Relaxed surfaces of TaAu3Se4 (P-43m)

Miller indices refer to the conventional cell with roughly a = 6.0 Å. A slab's termination, or an adsorbate's site, needn't be the most stable one. Unless it was free, the lattice is the bulk crystal's, which may come from another functional.

A (100) slab (18 Au, 24 Se and 6 Ta atoms), relaxed in r2SCAN+rVV10:
48
Lattice="8.5059 0 0 0 8.5059 0 0 0 32.9437" pbc="T T F"
Au 0 0 7.774
Se 4.253 2.356 8.906
Se 4.253 6.15 8.906
Se 0 2.116 9.054
Se 0 6.39 9.054
Au 2.215 2.083 10.422
Au 6.291 2.083 10.422
Au 2.215 6.423 10.422
Au 6.291 6.423 10.422
Ta 0 0 10.522
Ta 4.253 4.253 10.457
Se 2.06 0 11.919
Se 6.446 0 11.919
Se 2.187 4.253 11.892
Se 6.319 4.253 11.892
Au 4.253 4.253 13.443
Au 0 0 13.475
Se 0 2.045 15.037
Se 4.253 2.206 15.009
Se 4.253 6.3 15.009
Se 0 6.461 15.037
Ta 0 0 16.488
Au 2.141 2.112 16.472
Au 6.365 2.112 16.472
Ta 4.253 4.253 16.456
Au 2.141 6.394 16.472
Au 6.365 6.394 16.472
Se 2.047 0 17.935
Se 6.459 0 17.935
Se 2.208 4.253 17.906
Se 6.298 4.253 17.906
Au 0 0 19.501
Au 4.253 4.253 19.469
Se 4.253 2.193 21.024
Se 4.253 6.313 21.024
Se 0 2.066 21.051
Se 0 6.44 21.051
Ta 4.253 4.253 22.422
Ta 0 0 22.487
Au 2.17 2.038 22.522
Au 6.336 2.038 22.522
Au 2.17 6.468 22.522
Au 6.336 6.468 22.522
Se 2.137 4.253 23.89
Se 6.369 4.253 23.89
Se 1.897 0 24.038
Se 6.609 0 24.038
Au 4.253 4.253 25.169

A (100) slab (9 Au, 12 Se and 3 Ta atoms), relaxed in r2SCAN+rVV10 with the first 11 atoms held:
24
Lattice="6.0146 0 0 0 6.0146 0 0 0 31.3844" pbc="T T F"
Au 0 0 11.905
Se 4.567 1.448 13.465
Se 1.448 4.567 13.465
Ta 0 0 14.913
Au 3.007 0 14.913
Au 0 3.007 14.913
Se 1.448 1.448 16.361
Se 4.567 4.567 16.361
Au 0 0 17.92
Se 4.567 1.448 19.479
Se 1.448 4.567 19.479
Se 4.689 1.325 7.396
Se 1.325 4.689 7.396
Au 3.007 0 8.806
Au 0 3.007 8.806
Ta 0 0 8.948
Se 1.464 1.464 10.361
Se 4.551 4.551 10.361
Ta 0 0 20.899
Au 3.007 0 20.925
Au 0 3.007 20.925
Se 1.491 1.491 22.393
Se 4.523 4.523 22.393
Au 0 0 23.702

A (110) slab (9 Au, 12 Se and 3 Ta atoms), relaxed in r2SCAN+rVV10:
24
Lattice="6.0146 0 0 0 8.5059 0 0 0 27.6588" pbc="T T F"
Se 1.353 4.314 7.513
Au 0.12 2.188 7.824
Se 4.671 6.255 9.395
Au 2.993 4.319 9.475
Ta 6.005 4.224 9.626
Se 4.484 2.127 9.685
Se 1.483 4.287 11.626
Au 5.907 6.396 11.62
Au 0.066 2.155 11.741
Se 1.434 8.473 11.788
Se 4.572 2.013 13.829
Se 4.569 6.419 13.829
Au 3.008 8.458 13.829
Ta 6.01 8.466 13.829
Au 0.066 2.155 15.918
Se 1.434 8.473 15.871
Se 1.483 4.287 16.032
Au 5.907 6.396 16.039
Se 4.484 2.127 17.974
Ta 6.005 4.224 18.032
Au 2.993 4.319 18.184
Se 4.671 6.255 18.263
Au 0.12 2.188 19.835
Se 1.353 4.314 20.146

A (111) slab (9 Au, 12 Se and 3 Ta atoms), relaxed in r2SCAN+rVV10 with the first 8 atoms held:
24
Lattice="8.5059 0 0 4.2529 7.3663 0 0 0 23.5813" pbc="T T F"
Au 4.253 0 10.923
Au 2.126 3.683 10.923
Au 6.379 3.683 10.923
Se 8.506 4.911 11.694
Se 2.205 1.273 11.823
Se 6.301 1.273 11.823
Se 4.253 4.82 11.823
Ta 4.253 2.455 12.659
Se 0 0 6.852
Au 8.506 2.209 7.895
Au 6.166 6.262 7.895
Au 10.846 6.262 7.895
Se 6.48 3.741 8.343
Se 10.531 3.741 8.343
Se 8.506 7.25 8.343
Ta 8.506 4.911 9.189
Au 2.103 1.214 14.39
Au 6.403 1.214 14.39
Au 4.253 4.938 14.39
Se 4.253 2.455 15.133
Se 8.506 2.376 15.519
Se 6.311 6.178 15.519
Se 10.701 6.178 15.519
Ta 0 0 15.873

A (311) slab (18 Au, 24 Se and 6 Ta atoms), relaxed in r2SCAN+rVV10 with the first 20 atoms held:
48
Lattice="8.5059 0 0 4.2529 14.1054 0 0 0 25.7136" pbc="T T F"
Se 8.506 11.588 10.943
Se 4.253 11.446 11.01
Se 2.048 4.512 11.077
Se 6.458 4.512 11.077
Au 4.253 0 11.48
Au 2.126 7.053 11.48
Au 6.379 7.053 11.48
Ta 8.506 5.129 12.387
Se 8.506 7.599 12.823
Se 4.253 7.741 12.756
Se 2.205 0.665 12.89
Se 6.301 0.665 12.89
Au 2.126 3.206 13.293
Au 6.379 3.206 13.293
Au 4.253 10.258 13.293
Ta 4.253 1.282 14.2
Se 4.253 3.752 14.637
Se 8.506 3.894 14.57
Se 6.301 10.923 14.704
Se 10.711 10.923 14.704
Se 6.595 12.219 7.377
Se 10.417 12.219 7.377
Se 8.506 2.086 7.972
Au 1.723 0.371 8.227
Au 6.782 0.371 8.227
Au 4.253 7.77 8.151
Ta 8.506 12.848 8.77
Se 4.253 1.164 9.136
Se 6.376 8.385 9.268
Se 10.636 8.385 9.268
Au 6.344 10.968 9.592
Au 10.668 10.968 9.592
Au 8.506 3.49 9.952
Ta 4.253 9.002 10.604
Au 8.506 6.413 15.125
Au 6.297 13.514 15.117
Au 10.715 13.514 15.117
Ta 4.253 11.549 16.004
Se 8.506 14.05 16.398
Se 4.253 13.927 16.599
Au 4.253 2.391 16.723
Se 6.445 6.978 16.689
Se 10.566 6.978 16.689
Au 6.302 9.592 16.982
Au 10.71 9.592 16.982
Ta 8.506 7.83 17.597
Se 4.253 10.502 18.203
Se 8.506 10.086 18.384
